Relaxed structures from a DFT study of Al on Ga's site in free-standing monolayer GaS

They can include metastable forms and reference structures, such as a clean host or a free molecule. Learned potentials proposed many of the starting structures, and made any amorphous part.

A slab (AlGa71S72), relaxed in rev-vdW-DF2:
144
Lattice="21.6599 0 0 -10.83 18.7581 0 0 0 21" pbc="T T F"
S 0.001 2.067 8.176
S 3.609 2.083 8.175
S 7.219 2.084 8.174
S 10.829 2.084 8.171
S 14.44 2.084 8.169
S 18.052 2.084 8.172
S -1.804 5.209 8.172
S 1.805 5.209 8.175
S 5.415 5.209 8.172
S 9.024 5.21 8.171
S 12.635 5.211 8.169
S 16.245 5.211 8.169
S -3.61 8.337 8.171
S 0 8.337 8.171
S 3.61 8.336 8.171
S 7.22 8.337 8.171
S 10.83 8.337 8.17
S 14.44 8.338 8.17
S -5.415 11.464 8.172
S -1.805 11.463 8.172
S 1.805 11.463 8.171
S 5.415 11.463 8.17
S 9.026 11.464 8.17
S 12.635 11.464 8.171
S -7.22 14.591 8.172
S -3.61 14.59 8.173
S -0.001 14.59 8.171
S 3.61 14.589 8.17
S 7.22 14.59 8.169
S 10.831 14.591 8.172
S -9.04 17.725 8.179
S -5.416 17.716 8.174
S -1.806 17.716 8.173
S 1.805 17.716 8.171
S 5.416 17.716 8.167
S 9.042 17.726 8.179
Ga 7.219 0 9.265
Ga 10.83 0 9.263
Ga 14.442 0 9.26
Ga -1.793 3.12 9.255
Ga 1.794 3.119 9.256
Ga 5.413 3.125 9.265
Ga 9.024 3.126 9.264
Ga 12.635 3.126 9.261
Ga 16.247 3.126 9.26
Ga -3.61 6.252 9.262
Ga 0 6.253 9.262
Ga 3.61 6.252 9.264
Ga 7.22 6.252 9.263
Ga 10.83 6.253 9.261
Ga 14.44 6.253 9.261
Ga -5.415 9.379 9.262
Ga -1.804 9.379 9.263
Ga 1.805 9.379 9.263
Ga 5.415 9.379 9.262
Ga 9.025 9.38 9.262
Ga 12.635 9.38 9.261
Ga -7.221 12.507 9.263
Ga -3.61 12.506 9.264
Ga 0 12.505 9.263
Ga 3.61 12.505 9.262
Ga 7.221 12.507 9.261
Ga 10.83 12.507 9.262
Ga -9.024 15.644 9.255
Ga -5.416 15.632 9.264
Ga -1.805 15.632 9.264
Ga 1.805 15.632 9.262
Ga 5.416 15.633 9.259
Ga 9.025 15.643 9.252
Ga -7.231 18.752 9.257
Ga 7.23 18.752 9.251
Ga 0.002 0.003 9.364
Ga 3.614 0.007 11.718
Ga 7.22 0 11.725
Ga 10.83 0 11.723
Ga 14.441 -0.001 11.72
Ga 18.044 0.007 11.712
Ga 1.812 3.124 11.718
Ga 5.418 3.128 11.725
Ga 9.025 3.126 11.724
Ga 12.634 3.126 11.721
Ga 16.242 3.128 11.72
Ga 19.848 3.124 11.716
Ga -3.61 6.252 11.722
Ga -0.001 6.252 11.722
Ga 3.611 6.253 11.724
Ga 7.22 6.253 11.723
Ga 10.83 6.253 11.721
Ga 14.439 6.253 11.721
Ga -5.415 9.379 11.722
Ga -1.804 9.379 11.723
Ga 1.805 9.378 11.723
Ga 5.415 9.379 11.723
Ga 9.025 9.379 11.722
Ga 12.635 9.378 11.722
Ga -7.22 12.506 11.723
Ga -3.61 12.506 11.724
Ga 0 12.505 11.723
Ga 3.61 12.506 11.722
Ga 7.22 12.505 11.721
Ga 10.83 12.501 11.722
Ga -5.417 15.632 11.724
Ga -1.806 15.632 11.724
Ga 1.805 15.631 11.722
Ga 5.416 15.633 11.719
Ga 9.029 15.623 11.713
Ga 12.631 15.624 11.717
Al 0.001 0.001 11.877
S 0 2.091 12.833
S 3.612 2.086 12.819
S 7.221 2.084 12.817
S 10.831 2.084 12.815
S 14.439 2.084 12.813
S 18.047 2.085 12.814
S -1.805 5.206 12.813
S 1.805 5.207 12.813
S 5.416 5.212 12.818
S 9.026 5.211 12.815
S 12.635 5.21 12.813
S 16.244 5.211 12.814
S -3.61 8.336 12.814
S 0 8.335 12.816
S 3.61 8.337 12.816
S 7.22 8.337 12.814
S 10.83 8.337 12.813
S 14.44 8.337 12.814
S -5.415 11.463 12.815
S -1.805 11.463 12.815
S 1.805 11.463 12.814
S 5.415 11.464 12.814
S 9.024 11.463 12.814
S 12.635 11.462 12.815
S -7.223 14.591 12.816
S -3.611 14.59 12.816
S 0 14.59 12.815
S 3.612 14.591 12.813
S 7.222 14.591 12.812
S 10.829 14.586 12.816
S -9.019 17.712 12.83
S -5.418 17.717 12.816
S -1.805 17.716 12.816
S 1.806 17.716 12.814
S 5.418 17.717 12.813
S 9.019 17.712 12.824

A slab (AlGa71S72, charge -1, net moment 1 μB), relaxed in rev-vdW-DF2:
144
Lattice="21.6599 0 0 -10.83 18.7581 0 0 0 21" pbc="T T F"
S -0.001 2.064 8.175
S 3.611 2.084 8.167
S 7.22 2.084 8.169
S 10.831 2.084 8.172
S 14.441 2.084 8.173
S 18.051 2.083 8.172
S -1.805 5.211 8.168
S 1.805 5.21 8.166
S 5.415 5.211 8.169
S 9.026 5.211 8.17
S 12.635 5.211 8.172
S 16.246 5.21 8.171
S -3.61 8.336 8.171
S 0.001 8.338 8.168
S 3.611 8.337 8.171
S 7.221 8.338 8.171
S 10.83 8.337 8.172
S 14.44 8.337 8.171
S -5.416 11.464 8.172
S -1.804 11.464 8.171
S 1.806 11.464 8.172
S 5.417 11.465 8.174
S 9.025 11.464 8.173
S 12.635 11.465 8.171
S -7.221 14.591 8.17
S -3.609 14.59 8.169
S 0.001 14.59 8.173
S 3.611 14.59 8.173
S 7.221 14.591 8.175
S 10.83 14.591 8.173
S -9.043 17.727 8.175
S -5.415 17.716 8.168
S -1.805 17.716 8.172
S 1.807 17.717 8.174
S 5.416 17.716 8.175
S 9.044 17.727 8.178
Ga 1.796 3.121 9.248
Ga -7.23 18.752 9.25
Ga 7.219 0 9.261
Ga 10.831 0.001 9.264
Ga 14.442 0.001 9.266
Ga -1.795 3.121 9.252
Ga 5.414 3.125 9.26
Ga 9.026 3.126 9.262
Ga 12.636 3.126 9.265
Ga 16.247 3.125 9.264
Ga -3.609 6.251 9.261
Ga 0 6.253 9.257
Ga 3.609 6.251 9.26
Ga 7.22 6.253 9.261
Ga 10.83 6.253 9.263
Ga 14.441 6.253 9.263
Ga -5.415 9.379 9.264
Ga -1.804 9.379 9.262
Ga 1.805 9.379 9.263
Ga 5.416 9.379 9.263
Ga 9.025 9.38 9.265
Ga 12.636 9.38 9.263
Ga -7.221 12.507 9.262
Ga -3.61 12.506 9.262
Ga 0.001 12.506 9.264
Ga 3.611 12.507 9.265
Ga 7.222 12.507 9.265
Ga 10.83 12.508 9.264
Ga -9.026 15.645 9.254
Ga -5.414 15.632 9.259
Ga -1.805 15.631 9.264
Ga 1.807 15.632 9.266
Ga 5.416 15.632 9.266
Ga 9.027 15.646 9.255
Ga 7.232 18.752 9.255
Ga 0.001 0.001 9.363
Ga 3.615 0.008 11.714
Ga 7.22 0.001 11.723
Ga 10.83 0.001 11.727
Ga 14.441 0.001 11.728
Ga 18.048 0.009 11.719
Ga 1.814 3.123 11.712
Ga 5.419 3.128 11.723
Ga 9.026 3.126 11.725
Ga 12.635 3.126 11.728
Ga 16.242 3.128 11.727
Ga 19.846 3.124 11.716
Ga -3.61 6.252 11.724
Ga 0 6.251 11.72
Ga 3.61 6.252 11.722
Ga 7.22 6.254 11.725
Ga 10.83 6.253 11.726
Ga 14.44 6.254 11.727
Ga -5.415 9.379 11.727
Ga -1.804 9.378 11.725
Ga 1.805 9.379 11.727
Ga 5.416 9.379 11.727
Ga 9.025 9.379 11.728
Ga 12.636 9.379 11.727
Ga -7.22 12.506 11.725
Ga -3.61 12.506 11.726
Ga 0 12.505 11.727
Ga 3.61 12.507 11.728
Ga 7.221 12.505 11.728
Ga 10.83 12.503 11.727
Ga -5.415 15.632 11.722
Ga -1.805 15.632 11.727
Ga 1.806 15.632 11.729
Ga 5.417 15.633 11.729
Ga 9.031 15.626 11.719
Ga 12.631 15.625 11.718
Al -0.001 0 11.875
S 0.002 2.088 12.828
S 3.613 2.086 12.816
S 7.221 2.084 12.817
S 10.83 2.085 12.82
S 14.44 2.085 12.822
S 18.048 2.087 12.821
S -1.804 5.206 12.813
S 1.805 5.204 12.81
S 5.415 5.211 12.816
S 9.025 5.211 12.817
S 12.635 5.211 12.819
S 16.246 5.212 12.819
S -3.609 8.335 12.818
S 0 8.334 12.817
S 3.61 8.334 12.817
S 7.22 8.336 12.82
S 10.83 8.337 12.819
S 14.441 8.337 12.82
S -5.415 11.464 12.818
S -1.805 11.463 12.818
S 1.805 11.463 12.82
S 5.416 11.463 12.82
S 9.025 11.463 12.821
S 12.637 11.463 12.819
S -7.222 14.592 12.816
S -3.612 14.591 12.818
S 0 14.589 12.82
S 3.612 14.591 12.822
S 7.225 14.592 12.819
S 10.831 14.588 12.821
S -9.02 17.715 12.828
S -5.419 17.719 12.814
S -1.807 17.717 12.818
S 1.806 17.717 12.82
S 5.42 17.72 12.819
S 9.022 17.715 12.834

A slab (AlGa71S72, charge -2), relaxed in rev-vdW-DF2:
144
Lattice="21.6599 0 0 -10.83 18.7581 0 0 0 21" pbc="T T F"
S 1.805 5.381 7.986
S 9.015 17.709 8.141
S -0.011 2.063 8.173
S 3.611 2.073 8.181
S 7.213 2.076 8.217
S 10.825 2.081 8.186
S 14.436 2.082 8.179
S 18.052 2.082 8.205
S -1.794 5.208 8.196
S 5.4 5.204 8.197
S 9.017 5.205 8.182
S 12.632 5.207 8.182
S 16.247 5.208 8.175
S -3.611 8.342 8.169
S 7.217 8.337 8.173
S 10.828 8.336 8.181
S 14.438 8.337 8.18
S -0.013 8.374 8.167
S 3.621 8.372 8.169
S -5.418 11.471 8.188
S -1.813 11.484 8.175
S 1.803 11.485 8.172
S 5.419 11.48 8.172
S 9.026 11.467 8.184
S 12.635 11.468 8.191
S -7.224 14.604 8.22
S -3.619 14.6 8.204
S -0.005 14.601 8.188
S 3.608 14.599 8.18
S 7.222 14.592 8.187
S 10.836 14.599 8.208
S -5.428 17.72 8.209
S -1.815 17.721 8.208
S 1.8 17.72 8.189
S 5.411 17.72 8.189
S -9.049 17.744 8.284
Ga 10.824 0.001 9.284
Ga 14.444 0.001 9.276
Ga -1.754 3.104 9.29
Ga 5.366 3.109 9.3
Ga 9.011 3.119 9.284
Ga 12.633 3.118 9.272
Ga 16.254 3.119 9.273
Ga 1.785 3.318 9.264
Ga -3.59 6.247 9.265
Ga 7.194 6.245 9.27
Ga 10.819 6.245 9.269
Ga 14.448 6.246 9.267
Ga 0.046 6.263 9.265
Ga 3.56 6.262 9.268
Ga -5.407 9.378 9.268
Ga -1.804 9.392 9.265
Ga 1.804 9.387 9.262
Ga 5.411 9.392 9.266
Ga 9.014 9.377 9.268
Ga 12.634 9.38 9.271
Ga -7.22 12.518 9.287
Ga -3.61 12.515 9.279
Ga -0.002 12.511 9.27
Ga 3.61 12.512 9.267
Ga 7.218 12.516 9.273
Ga 10.826 12.518 9.28
Ga -1.812 15.638 9.289
Ga 1.804 15.636 9.276
Ga 5.42 15.638 9.271
Ga -9.031 15.664 9.318
Ga -5.42 15.667 9.305
Ga 9.023 15.685 9.264
Ga -3.646 18.748 9.306
Ga 7.264 18.737 9.264
Ga 3.556 0.06 9.375
Ga -0.004 0.068 9.454
Ga 1.773 2.1 11.391
Ga 14.451 0 11.735
Ga 9.016 3.114 11.741
Ga 12.633 3.116 11.731
Ga 16.245 3.116 11.728
Ga -3.581 6.243 11.72
Ga 0.118 6.179 11.741
Ga 3.489 6.181 11.743
Ga 7.185 6.239 11.726
Ga 10.817 6.243 11.728
Ga 14.45 6.243 11.726
Ga -5.401 9.37 11.727
Ga -1.788 9.37 11.72
Ga 1.805 9.366 11.724
Ga 5.399 9.374 11.721
Ga 9.009 9.369 11.727
Ga 12.634 9.373 11.73
Ga -7.213 12.502 11.744
Ga -3.598 12.496 11.736
Ga 0.005 12.5 11.731
Ga 3.61 12.503 11.728
Ga 7.214 12.506 11.729
Ga 10.822 12.499 11.738
Ga -1.801 15.628 11.749
Ga 1.81 15.63 11.735
Ga 5.42 15.634 11.731
Ga 9.028 15.651 11.729
Ga 0.005 18.756 11.742
Ga 7.257 18.755 11.733
Ga -1.764 3.1 11.761
Ga 5.36 3.099 11.767
Ga -5.399 15.635 11.768
Ga 12.63 15.617 11.775
Ga -3.624 18.743 11.773
Ga -7.198 18.751 11.827
Al 0.029 0.051 11.947
S 7.234 2.081 12.835
S 10.836 2.083 12.832
S 14.432 2.083 12.827
S 18.023 2.08 12.818
S -1.79 5.222 12.793
S 5.392 5.218 12.801
S 9.015 5.21 12.819
S 12.634 5.208 12.814
S 16.251 5.209 12.813
S -3.604 8.333 12.814
S -0.004 8.338 12.791
S 3.615 8.341 12.792
S 7.211 8.332 12.815
S 10.825 8.331 12.815
S 14.442 8.331 12.815
S -5.407 11.449 12.826
S -1.797 11.457 12.822
S 1.808 11.466 12.815
S 5.414 11.466 12.819
S 9.016 11.45 12.822
S 12.633 11.452 12.826
S -3.59 14.563 12.841
S 0.011 14.584 12.828
S 3.613 14.588 12.822
S 7.218 14.583 12.819
S 10.809 14.564 12.84
S -1.783 17.709 12.84
S 1.815 17.713 12.828
S 5.421 17.714 12.818
S 3.679 2.05 12.948
S 1.804 5.194 12.865
S -7.207 14.565 12.85
S -9.02 17.658 12.907
S -5.35 17.655 12.924
S 9.01 17.682 12.885
S -0.115 2.078 13.014
